Relaxed surfaces of HgCuInTe3 (C222)

Miller indices refer to the conventional cell with roughly a = 19.0 Å, b = 6.3 Å, c = 6.3 Å. A slab's termination, or an adsorbate's site, needn't be the most stable one. Unless it was free, the lattice is the bulk crystal's, which may come from another functional.

A (011) slab (10 Cu, 10 Hg, 10 In and 30 Te atoms), relaxed in r2SCAN+rVV10:
60
Lattice="8.8932 0 0 0 19.0478 0 0 0 23.5551" pbc="T T F"
Te 6.537 11.264 7.019
Te 2.439 4.667 7.111
Te 2.376 11.233 7.068
Te 6.623 4.784 7.197
Te 2.205 17.171 7.159
Te 6.67 17.354 7.183
Cu 4.464 5.885 7.929
In 0.006 12.386 7.879
Cu 4.466 12.392 7.903
Hg 0.104 18.702 7.942
Hg 4.334 18.68 7.93
In 0.183 5.903 7.959
Cu 2.174 3.551 9.402
Te 4.449 7.922 9.392
Hg 2.266 9.724 9.436
Hg 6.617 9.721 9.37
Te 4.271 14.372 9.447
Cu 2.232 15.993 9.426
Te 0.154 1.887 9.558
Te 4.184 1.861 9.557
In 6.598 3.291 9.573
In 6.644 15.89 9.569
Te 0.006 7.999 9.743
Te 0.173 14.424 9.751
Te 2.09 4.883 11.63
Te 2.22 17.411 11.599
Te 6.814 11.301 11.746
Hg 4.442 0.108 11.778
Hg 8.889 0.115 11.778
Cu 8.889 6.41 11.778
In 4.442 6.465 11.778
Te 2.07 11.301 11.81
In 4.442 12.811 11.778
Cu 8.889 12.84 11.778
Te 6.794 4.883 11.925
Te 6.664 17.411 11.956
Te 8.878 7.999 13.812
Te 8.711 14.424 13.804
Te 4.7 1.861 13.999
Te 8.73 1.887 13.997
In 2.286 3.291 13.982
In 2.24 15.89 13.986
Hg 6.618 9.724 14.119
Te 4.613 14.372 14.108
Cu 6.652 15.993 14.13
Cu 6.71 3.551 14.153
Te 4.435 7.922 14.163
Hg 2.267 9.721 14.185
Cu 4.42 5.885 15.626
In 8.701 5.903 15.596
Hg 4.55 18.68 15.625
Hg 8.78 18.702 15.613
Cu 4.418 12.392 15.652
In 8.878 12.386 15.676
Te 6.445 4.667 16.445
Te 2.261 4.784 16.358
Te 6.679 17.171 16.396
Te 2.214 17.354 16.372
Te 6.508 11.233 16.488
Te 2.347 11.264 16.536

A (100) slab (4 Cu, 4 Hg, 4 In and 12 Te atoms), relaxed in r2SCAN+rVV10 with the first 14 atoms held:
24
Lattice="6.2868 0 0 0 6.2901 0 0 0 33.3878" pbc="T T F"
Te 4.907 1.573 11.932
Te 1.38 4.718 11.932
Cu 0 3.145 13.427
In 3.143 0 13.481
Te 1.46 1.688 14.964
Te 4.827 4.602 14.964
Hg 0 0 16.694
Hg 3.143 3.145 16.694
Te 4.827 1.688 18.423
Te 1.46 4.602 18.423
In 3.143 0 19.906
Cu 0 3.145 19.961
Te 1.38 1.573 21.456
Te 4.907 4.718 21.456
Hg 3.143 0 8.55
Te 1.222 1.761 8.799
Te 5.065 4.529 8.799
Cu 0 0 10.347
In 3.143 3.145 10.401
Cu 0 0 23.035
In 3.143 3.145 22.985
Te 4.527 1.221 24.579
Te 1.76 5.069 24.579
Hg 0 3.145 24.864

A (310) slab (6 Cu, 6 Hg, 6 In and 18 Te atoms), relaxed in r2SCAN+rVV10 with the first 12 atoms held:
36
Lattice="6.2868 0 0 0 13.4062 0 0 0 25.7584" pbc="T T F"
Te 1.46 4.637 11.639
Te 1.38 0.188 11.821
In 3.143 2.396 11.794
Hg 3.143 6.891 11.821
In 3.143 11.387 11.847
Te 1.46 9.146 12.003
Cu 0 0.144 13.99
Te 4.827 2.261 14.037
Hg 0 4.678 14.055
Te 4.827 7.095 14.073
Cu 0 9.212 14.12
Te 4.907 11.381 14.055
Te 1.456 9.081 7.004
Te 1.322 4.593 7.136
Te 1.194 0.169 7.155
In 2.752 6.833 7.943
Hg 2.749 11.398 7.884
In 2.682 2.313 7.97
Cu 0.113 4.542 9.441
Cu 0.172 0.259 9.538
Te 4.935 2.391 9.559
Te 4.938 6.695 9.568
Hg 0.101 9.183 9.558
Te 4.869 11.575 9.592
Te 1.531 0.23 16.054
Te 1.421 9.138 16.221
In 3.151 11.353 16.343
Te 1.548 4.684 16.369
In 3.22 6.949 16.447
Hg 3.275 2.426 16.582
Cu 5.864 4.797 17.929
Cu 5.794 9.123 17.862
Hg 5.774 0.261 18.049
Te 4.792 6.957 18.674
Te 4.639 11.209 18.665
Te 4.81 2.705 18.832

A (510) slab (8 Cu, 8 Hg, 8 In and 24 Te atoms), relaxed in r2SCAN+rVV10 with the first 23 atoms held:
48
Lattice="6.2868 0 0 0 18.3844 0 0 0 29.0034" pbc="T T F"
Cu 0 17.387 11.594
Te 4.907 1.122 12.058
Hg 3.143 10.314 12.058
Cu 0 3.241 12.522
Te 1.46 12.456 12.782
Te 4.827 5.284 13.082
In 3.143 14.668 13.176
Hg 0 7.624 13.687
Te 1.38 16.816 13.687
In 3.143 0.579 14.198
Te 4.827 9.964 14.292
Te 1.46 2.792 14.592
Cu 0 12.006 14.852
Hg 3.143 4.934 15.316
Te 4.907 14.126 15.316
Cu 0 16.246 15.781
Te 1.46 7.076 16.041
Te 4.827 18.288 16.341
In 3.143 9.288 16.435
Hg 0 2.244 16.946
Te 1.38 11.436 16.946
In 3.143 13.584 17.456
Te 4.827 4.584 17.551
Te 4.389 2.469 7.643
Hg 6.165 0.66 8.382
Te 4.742 6.567 8.649
Cu 5.681 4.247 8.906
Te 1.687 17.542 9.579
Te 4.592 10.672 9.672
Cu 5.761 8.483 9.923
In 3.028 1.611 9.982
Te 1.349 3.826 10.458
In 3.204 5.97 10.829
Hg 5.641 12.874 10.857
Te 4.652 15.46 10.963
Te 1.479 8.135 11.402
Te 1.195 15.542 18.037
Hg 2.67 17.809 17.963
Cu 0.125 6.691 18.251
Te 4.777 8.72 18.675
In 2.651 3.908 19.064
Cu 6.221 10.964 19.088
Te 1.403 1.511 19.38
In 2.107 8.205 19.61
Te 4.951 13.194 19.622
Te 1.159 5.715 20.494
Hg 3.029 11.702 20.629
Te 1.03 10.127 21.354

A (621) slab (10 Cu, 10 Hg, 10 In and 30 Te atoms), relaxed in r2SCAN+rVV10 with the first 24 atoms held:
60
Lattice="13.4062 0 0 -4.4269 13.344 0 0 0 24.6104" pbc="T T F"
Te 2.402 1.362 10.601
Te 6.688 1.431 10.558
Te 11.522 1.443 10.592
Cu 4.571 0.04 11.002
Cu 0.233 0.083 11.125
Hg 9.105 0.062 11.063
Te 4.637 5.297 11.381
Te 0.188 5.433 11.526
Te 9.146 5.419 11.724
In 2.396 3.763 12.091
Hg 6.891 3.772 12.116
In 11.387 3.781 12.141
Te -2.025 8.782 12.707
Te 2.261 8.851 12.663
Te 7.095 8.863 12.697
Cu 0.144 7.46 13.108
Hg 4.678 7.482 13.169
Cu 9.212 7.504 13.23
Te 0.21 12.718 13.486
Te -4.239 12.853 13.631
Te 4.719 12.84 13.829
In -2.031 11.183 14.196
Hg 2.465 11.192 14.221
In 6.96 11.201 14.246
Te 9.082 3.991 7.094
Te 4.595 4.108 7.206
Te 0.166 4.182 7.21
Hg 11.321 3.025 8.35
Te 6.613 7.517 8.295
In 2.331 3.049 8.388
In 6.877 3.067 8.359
Te 2.404 7.415 8.394
Te -1.786 7.543 8.384
Cu 4.558 6.123 8.918
Hg 9.097 6.521 8.943
Cu 0.275 6.097 9.009
Te 4.633 11.291 9.261
Te 0.205 11.39 9.391
Te 9.186 11.448 9.458
In 2.415 9.717 9.946
Hg 6.977 9.77 9.894
In -2.034 9.801 10.025
Cu 0.094 1.764 14.659
Hg 4.682 1.81 14.737
Cu 9.368 1.807 14.687
Te 2.24 3.054 14.874
Te 11.442 3.137 14.894
Te 7.162 2.991 14.978
In 7.087 5.725 15.579
Te -0.093 6.809 15.609
Hg 2.401 5.762 15.69
Te 9.456 7.033 15.793
Te 4.743 7.103 16.133
Hg 0.339 9.349 16.641
Cu 9.215 9.402 16.586
Cu 4.765 9.58 16.673
Te 7.029 10.584 16.949
Te -2.101 10.743 16.936
Te 2.617 10.78 17.021
In 11.395 5.078 17.341

A (111) slab (6 Cu, 6 Hg, 6 In and 18 Te atoms), relaxed in r2SCAN+rVV10 with the first 12 atoms held:
36
Lattice="8.8932 0 0 2.2245 9.78 0 0 0 26.3799" pbc="T T F"
Te 2.083 2.646 11.5
Te 6.801 2.585 11.764
In 4.442 4.124 11.984
Cu 8.889 4.072 11.972
Te 2.058 8.937 13.11
Te 6.826 8.938 13.106
In 2.218 0.601 13.445
Cu 6.664 0.654 13.457
Te 8.89 5.1 14.33
Te 4.438 5.027 14.643
Hg 2.218 6.747 14.88
Hg 6.664 6.747 14.88
Te 2.469 3.569 7.232
Te 6.582 3.707 7.254
In 9.044 4.515 8.264
Cu 4.469 4.617 8.305
Te 4.224 0.21 8.505
Te 0.136 0.257 8.505
Cu 2.188 1.742 9.046
In 6.602 1.538 9.075
Te 4.457 6.244 10.194
Hg 2.211 8.003 10.301
Hg 6.724 7.973 10.303
Te 8.92 6.176 10.492
Te 6.48 1.743 15.764
Te 2.39 1.657 16.069
In 8.89 3.118 16.308
Cu 4.465 3.207 16.461
Cu 4.394 9.22 17.139
In 8.905 9.257 17.335
Te 2.388 7.845 17.632
Te 6.477 7.911 17.606
Hg 2.309 5.236 18.613
Hg 6.569 5.336 18.561
Te 4.48 3.666 18.982
Te 8.855 3.834 19.03

A (111) slab (6 Cu, 6 Hg, 6 In and 18 Te atoms), relaxed in r2SCAN+rVV10 with the first 12 atoms held:
36
Lattice="8.8932 0 0 2.2245 9.78 0 0 0 26.3799" pbc="T T F"
Te 2.083 2.646 11.5
Te 6.801 2.585 11.764
In 4.442 4.124 11.984
Cu 8.889 4.072 11.972
Te 2.058 8.937 13.11
Te 6.826 8.938 13.106
In 2.218 0.601 13.445
Cu 6.664 0.654 13.457
Te 8.89 5.1 14.33
Te 4.438 5.027 14.643
Hg 2.218 6.747 14.88
Hg 6.664 6.747 14.88
Te 2.478 3.58 7.231
Te 6.579 3.722 7.252
In 9.048 4.517 8.253
Cu 4.471 4.629 8.315
Te 4.223 0.223 8.505
Te 0.135 0.271 8.505
Cu 2.188 1.753 9.043
In 6.602 1.553 9.072
Te 4.455 6.254 10.208
Hg 2.198 7.997 10.274
Hg 6.729 7.972 10.284
Te 8.917 6.174 10.49
Te 6.461 1.77 15.767
Te 2.39 1.66 16.064
In 8.888 3.109 16.306
Cu 4.435 3.232 16.486
In 8.912 9.074 16.943
Cu 4.394 9.206 17.089
Te 6.474 7.925 17.634
Te 2.398 7.858 17.673
Hg 6.562 5.334 18.538
Hg 2.298 5.228 18.591
Te 4.472 3.681 19.008
Te 8.847 3.841 19.023

A (511) slab (8 Cu, 8 Hg, 8 In and 24 Te atoms), relaxed in r2SCAN+rVV10 with the first 18 atoms held:
48
Lattice="8.8932 0 0 2.2291 14.6383 0 0 0 25.0535" pbc="T T F"
Te 4.312 11.086 10.833
Te 9.03 10.88 11.009
In 4.447 8.286 11.191
Cu 8.893 8.322 11.232
Te 4.446 0.128 11.672
Te 2.223 14.522 11.882
Cu 2.224 11.956 12.056
In 6.671 11.991 12.097
Te 2.382 3.947 12.956
Te 6.507 3.943 12.959
Hg 2.22 1.131 13.091
Hg 6.666 1.131 13.091
Te 8.757 7.709 13.726
Te 4.581 7.503 13.902
Cu 4.444 4.945 14.125
In 8.891 4.91 14.084
Te 2.226 11.39 14.565
Te 6.667 11.145 14.775
Te 2.373 11.029 6.904
Te 6.575 11.005 6.881
Te 8.758 14.591 7.939
Te 4.618 14.285 7.975
Hg 2.179 8.824 8.287
Hg 6.73 8.834 8.308
Cu 4.476 11.767 8.301
In 8.908 11.878 8.284
Te 4.389 3.248 8.621
Te 8.87 3.458 8.701
In 0.1 0.663 9.1
Cu 4.383 0.743 9.147
Hg 6.545 3.846 10.129
Hg 2.268 3.879 10.165
Te 6.814 7.047 10.246
Te 2.073 7.062 10.26
In 2.184 8.585 15.039
Cu 6.722 8.384 15.149
Hg 4.515 12.83 15.398
Hg 8.872 12.776 15.422
Te 2.175 0.836 15.993
Te 6.462 0.771 15.974
Cu 8.751 1.652 16.262
Te 4.079 4.546 16.687
In 6.503 5.928 16.707
Te 8.799 4.172 16.813
Cu 1.899 5.697 17.098
Te 7.491 8.418 17.65
Te 1.407 8.039 17.739
In 4.335 1.656 18.098

A (511) slab (8 Cu, 8 Hg, 8 In and 24 Te atoms), relaxed in r2SCAN+rVV10 with the first 18 atoms held:
48
Lattice="8.8932 0 0 2.2291 14.6383 0 0 0 25.0535" pbc="T T F"
Te 4.312 11.086 10.833
Te 9.03 10.88 11.009
In 4.447 8.286 11.191
Cu 8.893 8.322 11.232
Te 4.446 0.128 11.672
Te 2.223 14.522 11.882
Cu 2.224 11.956 12.056
In 6.671 11.991 12.097
Te 2.382 3.947 12.956
Te 6.507 3.943 12.959
Hg 2.22 1.131 13.091
Hg 6.666 1.131 13.091
Te 8.757 7.709 13.726
Te 4.581 7.503 13.902
Cu 4.444 4.945 14.125
In 8.891 4.91 14.084
Te 2.226 11.39 14.565
Te 6.667 11.145 14.775
Te 6.579 11.031 6.882
Te 2.38 11.071 6.906
Te 8.765 14.607 7.935
Te 4.618 14.314 7.963
Hg 2.195 8.85 8.271
Hg 6.725 8.85 8.299
Cu 4.487 11.793 8.308
In 8.91 11.894 8.295
Te 4.386 3.246 8.622
Te 8.868 3.467 8.701
Cu 4.39 0.74 9.149
In 8.994 0.675 9.109
Hg 6.544 3.854 10.131
Hg 2.265 3.903 10.162
Te 2.072 7.079 10.233
Te 6.813 7.057 10.229
Cu 6.71 8.406 15.128
In 2.193 8.571 15.069
Hg 4.504 12.802 15.404
Hg 8.868 12.771 15.418
Te 2.198 0.808 15.984
Te 6.491 0.767 15.971
Cu 8.78 1.644 16.273
Te 4.111 4.467 16.67
Te 8.855 4.152 16.82
In 6.514 5.8 16.955
Cu 1.964 5.698 17.119
Te 7.361 8.323 17.615
Te 1.486 8.039 17.741
In 4.359 1.58 18.103

A (530) slab (24 Cu, 24 Hg, 24 In and 72 Te atoms), relaxed in r2SCAN+rVV10 with the first 52 atoms held:
144
Lattice="12.5736 0 0 0 32.6132 0 0 0 25.3612" pbc="T T F"
Te 1.38 11.757 10.844
Te 7.667 11.757 10.844
Hg 3.143 28.064 10.844
Hg 9.43 28.064 10.844
Cu 0 2.449 11.105
Cu 6.287 2.449 11.105
Te 4.827 19.016 11.117
Te 11.114 19.016 11.117
Te 1.46 25.846 11.286
Te 7.746 25.846 11.286
In 3.143 9.642 11.474
In 9.43 9.642 11.474
Te 4.907 0.381 11.762
Te 11.193 0.381 11.762
Hg 0 16.687 11.762
Hg 6.287 16.687 11.762
In 3.143 23.733 12.05
In 9.43 23.733 12.05
Te 1.46 7.529 12.238
Te 7.746 7.529 12.238
Te 4.827 14.358 12.407
Te 11.114 14.358 12.407
Cu 0 30.926 12.419
Cu 6.287 30.926 12.419
Hg 3.143 5.311 12.681
Hg 9.43 5.311 12.681
Te 1.38 21.617 12.681
Te 7.667 21.617 12.681
Cu 0 12.309 12.942
Cu 6.287 12.309 12.942
Te 4.827 28.877 12.954
Te 11.114 28.877 12.954
Te 1.46 3.093 13.123
Te 7.746 3.093 13.123
In 3.143 19.502 13.311
In 9.43 19.502 13.311
Te 4.907 10.241 13.599
Te 11.193 10.241 13.599
Hg 0 26.547 13.599
Hg 6.287 26.547 13.599
In 3.143 0.98 13.887
In 9.43 0.98 13.887
Te 1.46 17.389 14.075
Te 7.746 17.389 14.075
Te 4.827 24.218 14.244
Te 11.114 24.218 14.244
Cu 0 8.173 14.256
Cu 6.287 8.173 14.256
Hg 3.143 15.171 14.517
Hg 9.43 15.171 14.517
Te 1.38 31.478 14.517
Te 7.667 31.478 14.517
Te 1.755 25.321 7.301
Te 7.879 6.114 7.389
Te 4.715 31.912 7.448
Te 11.074 32.028 7.441
Te 1.353 5.914 7.678
Te 4.415 13.303 7.716
Te 10.903 13.141 7.923
Te 7.265 20.658 8.081
Te 0.973 20.605 8.178
Hg 3.178 7.708 8.29
In 2.378 22.968 8.377
In 8.154 23.601 8.415
Hg 11.663 29.584 8.377
Hg 5.594 29.611 8.541
Te 4.646 27.026 8.629
Cu 6.255 14.554 8.698
Cu 12.498 14.801 8.65
Te 10.877 27.034 8.658
Te 1.214 1.71 8.934
Te 7.48 1.753 8.912
In 8.882 4.106 8.904
Te 10.767 9.151 9.068
Cu 5.901 11.887 9.096
In 2.703 3.967 9.173
Cu 0.058 25.198 9.22
Te 4.997 9.359 9.288
Cu 12.006 11.325 9.297
Hg 2.751 19.014 9.391
Hg 9.087 19.32 9.392
Te 1.682 16.227 9.536
Te 7.916 16.178 9.484
Cu 6.061 25.154 9.547
In 3.099 32.296 9.641
In 9.407 32.41 9.586
Hg 6.772 7.029 9.678
Te 11.01 23.182 9.801
Te 4.77 22.985 9.907
Hg 12.281 7.08 10.016
In 9.448 13.919 10.149
In 3.199 13.882 10.153
Te 1.378 30.193 10.354
Te 7.716 30.245 10.409
Te 11.104 4.496 10.542
Cu 6.402 21.003 10.482
Cu 12.509 21.169 10.517
Te 4.955 4.637 10.584
Te 11.242 5.985 14.778
Te 4.818 6.126 14.819
Cu 6.222 22.066 14.844
Cu 0.116 22.232 14.88
Te 1.429 12.989 14.952
Te 7.665 13.042 15.007
In 3.161 29.316 15.212
In 9.485 29.352 15.208
Hg 5.994 3.541 15.345
Te 11.057 20.25 15.454
Te 4.723 20.053 15.561
Hg 0.485 3.593 15.683
In 9.385 10.939 15.72
In 3.12 10.825 15.775
Cu 12.348 18.081 15.815
Te 7.969 27.008 15.825
Te 1.629 27.057 15.877
Hg 2.8 23.915 15.97
Hg 9.038 24.221 15.971
Te 11.284 1.263 16.073
Cu 6.345 18.037 16.141
Cu 5.719 31.91 16.064
In 8.99 6.655 16.188
Te 4.481 1.471 16.293
Cu 12.188 31.348 16.265
Te 1.193 8.869 16.449
Te 7.5 8.912 16.427
In 2.595 6.516 16.457
Te 4.59 16.201 16.704
Te 10.932 16.209 16.732
Cu 6.211 28.434 16.711
Cu 12.542 28.681 16.663
Hg 11.88 13.624 16.82
In 1.867 19.633 16.946
Hg 5.376 13.651 16.984
In 8.665 20.267 16.984
Hg 9.465 2.914 17.071
Te 7.26 22.63 17.183
Te 0.978 22.577 17.281
Te 4.616 30.094 17.438
Te 10.702 29.932 17.645
Te 7.64 4.708 17.684
Te 4.788 11.207 17.92
Te 11.002 11.322 17.914
Te 1.592 4.508 17.972
Te 8.042 17.914 18.06

A (221) slab (8 Cu, 8 Hg, 8 In and 24 Te atoms), relaxed in r2SCAN+rVV10 with the first 18 atoms held:
48
Lattice="10.0298 0 0 -1.9724 13.9201 0 0 0 25.0229" pbc="T T F"
Te 8.257 5.989 10.542
Hg 7.071 1.005 10.777
Te 4.972 2.887 10.815
Cu 1.997 11.646 11.201
Te 0.084 13.332 11.534
In -0.894 8.397 11.687
Te 7.198 10.406 11.993
Hg 6.085 5.126 12.126
Te 3.913 6.899 12.458
In 3.035 1.854 12.565
Te 1.07 3.879 12.718
Cu 8.201 12.525 13.051
Te 8.257 0.31 13.24
Hg 5.099 9.246 13.475
Te 3 11.128 13.512
Cu 1.997 5.967 13.898
Te 0.084 7.654 14.232
In 9.135 2.719 14.385
Te 2.958 1.24 7.385
Te 8.036 11.868 7.612
In 1.9 12.396 7.578
Te 4.64 8.733 7.958
Cu 0.054 10.724 8.303
Te 1.812 5.133 8.59
In 0.896 0.269 8.978
Cu 3.269 3.157 8.98
Te 8.948 2.207 9.103
Hg 6.555 7.356 9.056
Hg 6.062 11.021 9.356
In 2.953 7.31 9.79
Te 3.862 12.639 9.789
Te 1.126 9.492 10.148
Cu 0.331 3.953 10.268
Te 7.24 4.835 14.792
Hg 4.081 13.409 14.753
Te 3.888 1.329 15.236
Cu 7.85 7.274 15.208
Te -0.728 12.074 15.326
In 1.214 10.019 15.358
Hg 4.782 4.042 15.628
Cu 1.616 0.539 15.996
Te 6.023 8.624 16.19
Te 2.426 5.147 16.367
In 6.919 11.206 16.355
Te 9.669 1.603 17.031
Hg 2.876 7.612 17.238
Te 5.694 13.51 17.355
Te 2.277 10.097 17.907

A (530) slab (12 Cu, 12 Hg, 12 In and 36 Te atoms), relaxed in r2SCAN+rVV10 with the first 28 atoms held:
72
Lattice="6.2868 0 0 0 32.6132 0 0 0 25.0995" pbc="T T F"
Te 4.827 4.498 10.57
Cu 0 21.066 10.582
Te 1.38 11.757 10.844
Hg 3.143 28.064 10.844
Cu 0 2.449 11.105
Te 4.827 19.016 11.117
Te 1.46 25.846 11.286
In 3.143 9.642 11.474
Te 4.907 0.381 11.762
Hg 0 16.687 11.762
In 3.143 23.733 12.05
Te 1.46 7.529 12.238
Te 4.827 14.358 12.407
Cu 0 30.926 12.419
Hg 3.143 5.311 12.681
Te 1.38 21.617 12.681
Cu 0 12.309 12.942
Te 4.827 28.877 12.954
Te 1.46 3.093 13.123
In 3.143 19.502 13.311
Te 4.907 10.241 13.599
Hg 0 26.547 13.599
In 3.143 0.98 13.887
Te 1.46 17.389 14.075
Te 4.827 24.218 14.244
Cu 0 8.173 14.256
Hg 3.143 15.171 14.517
Te 1.38 31.478 14.517
Te 1.538 25.097 7.168
Te 4.796 32.065 7.497
Te 1.332 5.904 7.561
Te 4.389 13.253 7.704
Hg 3.131 7.718 8.207
Te 1.032 20.583 8.203
In 2.534 22.93 8.326
Hg 5.5 29.637 8.481
Cu 6.209 14.587 8.596
Te 4.602 27.1 8.633
Te 1.043 1.615 8.826
In 2.545 3.854 9.131
Cu 5.953 11.917 9.062
Te 4.95 9.38 9.195
Cu 0.031 25.264 9.208
Hg 2.734 18.937 9.42
Te 1.611 16.13 9.478
In 3.081 32.349 9.638
Te 4.866 23.152 9.902
Hg 6.205 6.908 9.98
In 3.206 13.897 10.166
Te 1.402 30.22 10.395
Te 4.971 6.011 14.725
Cu 6.281 22.112 14.872
Te 1.412 12.997 14.983
In 3.164 29.251 15.198
Te 4.577 20.227 15.563
Hg 6.281 3.479 15.666
Cu 5.986 18.108 15.743
In 3.087 10.863 15.767
Hg 2.824 23.808 15.966
Te 1.464 27.171 15.959
Cu 5.745 31.789 16.101
Cu 0.273 29.383 16.175
Te 4.54 1.41 16.27
In 2.687 6.404 16.271
Te 1.28 8.766 16.407
Te 4.597 16.236 16.725
Hg 5.425 13.679 16.911
In 1.627 19.721 16.904
Te 0.859 22.663 17.246
Te 4.548 30.075 17.465
Te 1.896 4.177 17.557
Te 4.83 11.232 17.851

A (531) slab (12 Cu, 12 Hg, 12 In and 36 Te atoms), relaxed in r2SCAN+rVV10 with the first 29 atoms held:
72
Lattice="11.8372 0 0 -3.4916 18.0452 0 0 0 24.6523" pbc="T T F"
Te 5.951 15.712 10.298
Te 1.836 6.977 10.43
Cu 6.702 5.664 10.696
In -0.919 14.666 10.721
Te -1.647 17.394 10.832
Te 5.814 8.065 10.94
Hg -0.837 6.961 11.327
Te -1.722 9.638 11.279
Hg 3.335 15.984 11.327
Te 5.762 0.545 11.536
In 7.59 17.302 11.932
Cu 3.461 8.259 11.957
Te 2.612 10.685 12.061
Te 10.334 1.951 12.193
Cu 3.363 0.637 12.459
In 7.58 9.64 12.485
Te 6.852 12.367 12.595
Te 2.475 3.038 12.703
Te 6.777 4.612 13.042
Hg 7.661 1.935 13.09
Hg -0.003 10.958 13.09
Te -1.068 13.564 13.299
Cu 0.122 3.233 13.72
In 4.251 12.275 13.695
Te -0.727 5.659 13.825
Te 3.503 14.969 13.956
In 4.241 4.613 14.248
Cu 8.37 13.656 14.223
Te 3.513 7.341 14.358
Te 8.541 9.522 7.139
Te 4.147 0.46 7.167
Te 8.315 2.017 7.639
In 10.151 7.244 7.747
Te 0.53 10.917 7.681
Hg 0.819 8.288 8.19
Te 0.974 2.879 8.265
Te 5.18 12.185 8.43
Cu 1.173 16.495 8.387
Cu 2.242 0.771 8.789
Hg 5.435 17.8 8.768
In 6.487 9.845 8.869
Cu -1.773 10.812 8.895
In 5.766 1.812 8.962
Te 9.212 13.262 9.035
Te 5.121 4.531 9.053
Hg 2.629 11.51 9.328
Hg 10.374 3.104 9.504
Te 1.674 14.492 9.656
Te 9.064 5.585 9.803
In 2.554 4.232 10.102
Cu 6.944 13.002 10.095
Te 7.431 16.045 14.484
Te 0.037 17.377 14.742
In 0.846 7.578 14.844
Cu 5.067 16.724 14.895
Hg 1.031 14.317 15.035
Hg 8.326 5.694 15.09
Te 7.267 8.578 15.103
In -2.597 18.018 15.223
Cu 4.825 9.245 15.407
Te 7.523 0.756 15.756
Te -0.132 9.892 15.822
Hg 4.371 1.531 16.028
Hg 8.83 10.601 15.985
Te 0.318 2.43 16.243
Te 3.981 11.41 16.33
Cu 1.469 11.76 16.437
In 9.386 2.614 16.532
Te 9.025 13.133 16.824
Te 4.378 3.994 16.936
Te -0.04 13.501 17.458
Te 8.93 5.017 17.663

A (421) slab (10 Cu, 10 Hg, 10 In and 30 Te atoms), relaxed in r2SCAN+rVV10 with the first 23 atoms held:
60
Lattice="11.8372 0 0 5.0067 13.1375 0 0 0 26.2206" pbc="T T F"
Te 12.002 11.389 10.894
In 12.749 8.684 10.997
Cu 5.031 10.123 11.335
Te 15.98 12.535 11.253
Te 3.438 1.002 11.379
Hg 9.329 11.494 11.785
Te 7.771 2.145 12.014
Cu 13.627 12.864 12.236
Te 12.011 3.883 12.317
In 0.902 1.165 12.573
Te 4.091 5.163 12.854
Hg 5.156 2.553 12.996
Te 8.663 6.644 13.316
In 9.41 3.94 13.419
Te 12.641 7.791 13.675
Cu 13.529 5.378 13.756
Te 5.105 9.395 13.801
Hg 5.99 6.749 14.207
Te 9.439 10.538 14.435
Cu 10.288 8.12 14.657
Te 13.679 12.276 14.739
In 14.407 9.558 14.995
Te 0.752 0.419 15.276
Te 14.68 11.894 7.035
Te 1.784 0.217 7.617
Te 5.694 1.536 7.745
Te 10.284 3.3 8.305
Hg 12.304 12.584 8.329
Cu 15.41 10.113 8.522
In 11.014 0.722 8.586
Te 2.428 4.066 8.617
Te 6.801 5.738 8.846
Cu 3.425 1.719 8.911
In 6.075 11.029 8.9
Hg 7.616 2.991 9.137
Te 11.331 6.955 9.365
Cu 12.027 4.495 9.801
In 4.321 5.457 10.018
Te 3.577 8.323 10.171
Hg 8.811 6.768 10.434
Te 7.582 9.583 10.684
Hg 6.843 10.985 15.343
Te 5.364 1.866 15.844
In 11.137 12.244 15.901
Hg 2.671 2.274 16.037
Te 9.576 3.093 16.117
Cu 10.114 0.548 16.3
Te 13.292 4.72 16.264
Cu 7.161 3.512 16.419
Te 6.303 5.821 17.025
Hg 3.594 6.145 17.047
Te 10.505 7.595 17.207
In 7.834 8.115 17.541
Te 14.455 8.727 17.716
Cu 12.041 9.444 17.892
Te 7.001 10.634 18.282
Hg 4.274 10.922 18.313
In 10.96 4.62 18.422
Te 11.842 11.796 18.631
Te 14.43 13.024 18.711

A (821) slab (12 Cu, 12 Hg, 12 In and 36 Te atoms), relaxed in r2SCAN+rVV10 with the first 28 atoms held:
72
Lattice="14.0592 0 0 -1.4012 14.7406 0 0 0 25.5949" pbc="T T F"
Te 0.556 7.966 10.805
Te 6.382 13.345 10.825
Hg 0.006 10.734 10.882
In 7.033 1.289 11.156
Te 13.189 3.966 11.391
Cu 12.658 6.477 11.558
Te 5.078 9.12 11.782
Hg 4.224 11.807 11.79
Te 10.503 14.652 11.932
Cu 11.251 2.398 12.023
Te 3.69 4.908 12.189
In 2.817 7.585 12.425
Te 2.161 0.751 12.643
Te 8.993 10.113 12.622
Hg 8.443 12.881 12.699
In 1.41 3.436 12.973
Te 7.566 6.113 13.209
Cu 7.035 8.623 13.375
Te -0.544 11.267 13.599
Hg 12.661 13.954 13.608
Te 6.282 2.058 13.75
Cu 5.628 4.545 13.84
Te 12.127 7.055 14.007
In 11.254 9.732 14.242
Te 3.37 12.26 14.439
Hg 4.221 0.287 14.516
Te 10.597 2.898 14.46
In 9.847 5.583 14.79
Te 12.149 3.338 6.944
Te 9.159 14.249 7.626
Te 2.505 4.259 7.801
Te 7.554 10.279 7.92
Cu 10.585 1.914 8.328
Hg 11.382 5.464 8.281
Te 1.026 0.37 8.639
Te 6.238 5.573 8.847
Cu 7.667 12.613 8.798
In 0.17 2.973 8.859
Hg 1.608 6.401 8.954
Te 12.039 11.101 9.005
Hg 6.256 8.292 9.249
In 11.306 13.801 9.295
Te 4.843 1.662 9.543
Cu 4.263 4.149 9.751
Hg 9.557 10.215 9.794
Te 2.147 12.304 10.025
Te 10.568 7.177 10.123
Cu 3.005 0.038 10.287
Te 9.344 2.734 10.377
In 8.391 5.38 10.583
Hg 8.539 1.005 14.905
Te 1.923 8.258 15.131
Cu 1.361 10.931 15.367
Te 7.664 13.169 15.486
Te 0.749 4.3 15.632
Hg 12.993 2.207 15.707
Cu -0.18 6.849 15.863
In 4.508 7.381 15.923
Te 6.523 9.265 15.87
Cu 10.027 12.879 16.155
In 0.623 13.346 16.404
Te 5.334 4.837 16.461
Hg 3.108 3.163 16.561
Te 11.975 14.354 16.55
Cu 8.732 8.476 16.769
Te 10.33 10.452 16.852
In 5.081 12.005 16.989
Te 3.768 0.623 17.385
Te 9.728 6.34 17.531
In 12.829 9.437 17.556
Te 0.989 10.93 18.009
Te 12.54 6.742 18.094
